Relaxed structures: Fm-3m Al(100) on Fm-3m LaS(100)

9 cells of Al(100) on 4 of LaS(100), with [01-1] along [011]; the film is strained by −1.7% and −1.7% in the plane and +2.1% along its normal. The learned potential PET-MAD placed the film on the substrate, for up to three pairs of terminations. DFT then relaxed up to 6 Å on each side of the interface, with the rest of the substrate held and the rest of the film rigid, and the same atoms of each slab alone.

The interface (Al54La16S16), relaxed in r2SCAN+rVV10:
86
Lattice="8.2953 0 0 0 8.2953 0 0 0 35.84" pbc="T T F"
S 4.146 0.006 6.776
S 8.294 0.006 6.776
S 4.146 4.153 6.776
S 8.294 4.153 6.776
La 2.072 2.08 7.023
La 6.219 2.08 7.023
La 2.072 6.227 7.023
La 6.219 6.227 7.023
La 0 0.004 9.82
La 4.148 0.004 9.82
S 2.072 2.078 9.829
S 6.22 2.078 9.829
La 0 4.152 9.82
La 4.148 4.152 9.82
S 2.072 6.226 9.829
S 6.22 6.226 9.829
La 2.074 2.077 12.69
La 6.222 2.077 12.681
La 2.074 6.225 12.707
La 6.222 6.225 12.69
S 0 0.003 12.861
S 4.149 0.003 12.861
S 0 4.15 12.861
S 4.148 4.151 12.861
S 2.075 2.076 15.556
S 6.223 2.076 15.575
S 2.076 6.223 15.576
S 6.223 6.223 15.556
La 4.171 0.024 15.947
La 8.275 0.024 15.947
La 4.171 4.128 15.947
La 8.275 4.128 15.947
Al 6.226 2.072 18.14
Al 0.621 2.071 18.775
Al 3.537 2.07 18.776
Al 6.227 4.761 18.776
Al 6.227 7.678 18.775
Al 0.703 4.841 18.956
Al 3.457 4.841 18.957
Al 0.703 7.595 18.954
Al 3.457 7.594 18.956
Al 4.872 0.715 20.844
Al 7.583 0.714 20.844
Al 4.872 3.426 20.844
Al 7.583 3.426 20.843
Al 2.08 0.714 20.861
Al 2.08 3.426 20.861
Al 2.08 6.218 20.885
Al 4.872 6.218 20.861
Al 7.583 6.218 20.861
Al 0.689 2.07 22.822
Al 3.47 2.07 22.822
Al 6.227 2.07 22.807
Al 0.686 4.824 22.798
Al 3.473 4.825 22.798
Al 6.227 4.828 22.822
Al 0.686 7.611 22.798
Al 3.473 7.611 22.798
Al 6.227 7.608 22.822
Al 2.08 0.688 24.802
Al 4.845 0.688 24.802
Al 7.61 0.688 24.802
Al 2.08 3.453 24.802
Al 4.845 3.453 24.802
Al 7.61 3.453 24.802
Al 2.08 6.218 24.802
Al 4.845 6.218 24.802
Al 7.61 6.218 24.802
Al 0.695 2.069 26.845
Al 3.46 2.069 26.845
Al 6.225 2.069 26.845
Al 0.695 4.834 26.845
Al 3.46 4.834 26.845
Al 6.225 4.834 26.845
Al 0.695 7.599 26.845
Al 3.46 7.599 26.845
Al 6.225 7.599 26.845
Al 2.078 0.685 28.9
Al 4.843 0.685 28.9
Al 7.609 0.685 28.9
Al 2.078 3.45 28.9
Al 4.843 3.45 28.9
Al 7.609 3.45 28.9
Al 2.078 6.215 28.9
Al 4.843 6.215 28.9
Al 7.609 6.215 28.9

The strained slab of Fm-3m Al(100) alone (Al54), relaxed in r2SCAN+rVV10:
54
Lattice="8.2953 0 0 0 8.2953 0 0 0 24" pbc="T T F"
Al 0.698 2.071 7.092
Al 3.463 2.071 7.092
Al 6.228 2.071 7.092
Al 0.698 4.837 7.092
Al 3.463 4.837 7.092
Al 6.228 4.837 7.092
Al 0.698 7.602 7.092
Al 3.463 7.602 7.092
Al 6.228 7.602 7.092
Al 2.081 0.689 9.082
Al 4.846 0.689 9.082
Al 7.611 0.689 9.082
Al 2.081 3.454 9.082
Al 4.846 3.454 9.082
Al 7.611 3.454 9.082
Al 2.081 6.219 9.082
Al 4.846 6.219 9.082
Al 7.611 6.219 9.082
Al 0.698 2.072 11.008
Al 3.463 2.072 11.008
Al 6.228 2.072 11.008
Al 0.698 4.837 11.008
Al 3.463 4.837 11.008
Al 6.228 4.837 11.008
Al 0.698 7.602 11.008
Al 3.463 7.602 11.008
Al 6.228 7.602 11.008
Al 2.081 0.689 13.02
Al 4.846 0.689 13.02
Al 7.611 0.689 13.02
Al 2.081 3.454 13.02
Al 4.846 3.454 13.02
Al 7.611 3.454 13.02
Al 2.081 6.22 13.02
Al 4.846 6.22 13.02
Al 7.611 6.22 13.02
Al 0.696 2.071 15.063
Al 3.461 2.071 15.063
Al 6.226 2.071 15.063
Al 0.696 4.836 15.063
Al 3.461 4.836 15.063
Al 6.226 4.836 15.063
Al 0.696 7.601 15.063
Al 3.461 7.601 15.063
Al 6.226 7.601 15.063
Al 2.079 0.687 17.118
Al 4.844 0.687 17.118
Al 7.609 0.687 17.118
Al 2.079 3.452 17.118
Al 4.844 3.452 17.118
Al 7.609 3.452 17.118
Al 2.079 6.217 17.118
Al 4.844 6.217 17.118
Al 7.609 6.217 17.118
